Relaxed structures from a DFT study of gaseous AlH(nBu); name: butylhydridoaluminium

They can include metastable forms and fragments. An ion may have rearranged or come apart. Learned potentials proposed many of the starting structures.

The neutral form of AlH(nBu) (1 Al, 4 C and 10 H atoms, doublet), relaxed in ωB97X-D3(BJ):
15
pbc="F F F"
Al 0.026 -1.634 -1.511
H 1.315 -2.418 -0.947
C -0.632 -0.767 1.233
C -0.354 0.708 0.947
C 0.609 0.941 -0.223
C 0.116 0.338 -1.55
H -1.253 -1.239 0.441
H 0.301 -1.343 1.343
H -1.217 -0.906 2.156
H 0.064 1.174 1.855
H -1.309 1.227 0.747
H 1.593 0.509 0.038
H 0.774 2.028 -0.33
H 0.821 0.6 -2.363
H -0.853 0.783 -1.837

The cation of AlH(nBu) (1 Al, 4 C and 10 H atoms, charge +1, singlet), relaxed in ωB97X-D3(BJ):
15
pbc="F F F"
Al 0.215 -1.483 -0.993
H 0.277 -3.034 -1.09
C -0.463 -0.788 1.106
C -0.411 0.735 0.924
C 0.549 1.162 -0.196
C 0.333 0.36 -1.496
H -1.2 -1.307 0.432
H 0.552 -1.27 1.079
H -0.844 -1.109 2.087
H -0.104 1.191 1.876
H -1.433 1.094 0.721
H 1.587 1.022 0.154
H 0.436 2.24 -0.385
H 1.126 0.546 -2.237
H -0.62 0.642 -1.983

The anion of AlH(nBu) (1 Al, 4 C and 10 H atoms, charge -1, singlet), relaxed in ωB97X-D3(BJ):
15
pbc="F F F"
Al 0.002 -1.753 -1.765
H 1.466 -2.068 -0.957
C -0.668 -0.754 1.283
C -0.343 0.704 0.959
C 0.615 0.883 -0.227
C 0.085 0.286 -1.536
H -1.232 -1.236 0.465
H 0.254 -1.34 1.434
H -1.288 -0.84 2.193
H 0.092 1.186 1.856
H -1.285 1.247 0.747
H 1.575 0.395 0.026
H 0.832 1.971 -0.314
H 0.778 0.558 -2.364
H -0.882 0.761 -1.801

The neutral form of Al(nBu) (1 Al, 4 C and 9 H atoms, singlet), relaxed in ωB97X-D3(BJ):
14
pbc="F F F"
Al 2.462 1.597 0.481
C -0.736 -1.383 -1.193
C 0.155 -0.712 -0.151
C -0.28 0.714 0.204
C 0.644 1.358 1.253
H -0.397 -2.406 -1.421
H -1.777 -1.445 -0.837
H -0.743 -0.812 -2.137
H 1.201 -0.698 -0.521
H 0.178 -1.318 0.772
H -0.286 1.32 -0.724
H -1.332 0.692 0.541
H 0.255 2.35 1.557
H 0.655 0.744 2.175

The cation of Al(nBu) (1 Al, 4 C and 9 H atoms, charge +1, doublet), relaxed in ωB97X-D3(BJ):
14
pbc="F F F"
Al -1.361 1.713 -0.513
C -1.269 -0.841 0.314
C 0.248 -1.014 0.232
C 1.021 0.31 0.299
C 0.58 1.345 -0.741
H -1.796 -1.776 0.556
H -1.573 -0.131 1.119
H -1.732 -0.549 -0.661
H 0.577 -1.655 1.063
H 0.499 -1.556 -0.694
H 2.095 0.114 0.145
H 0.937 0.738 1.313
H 0.676 0.988 -1.783
H 1.099 2.313 -0.649
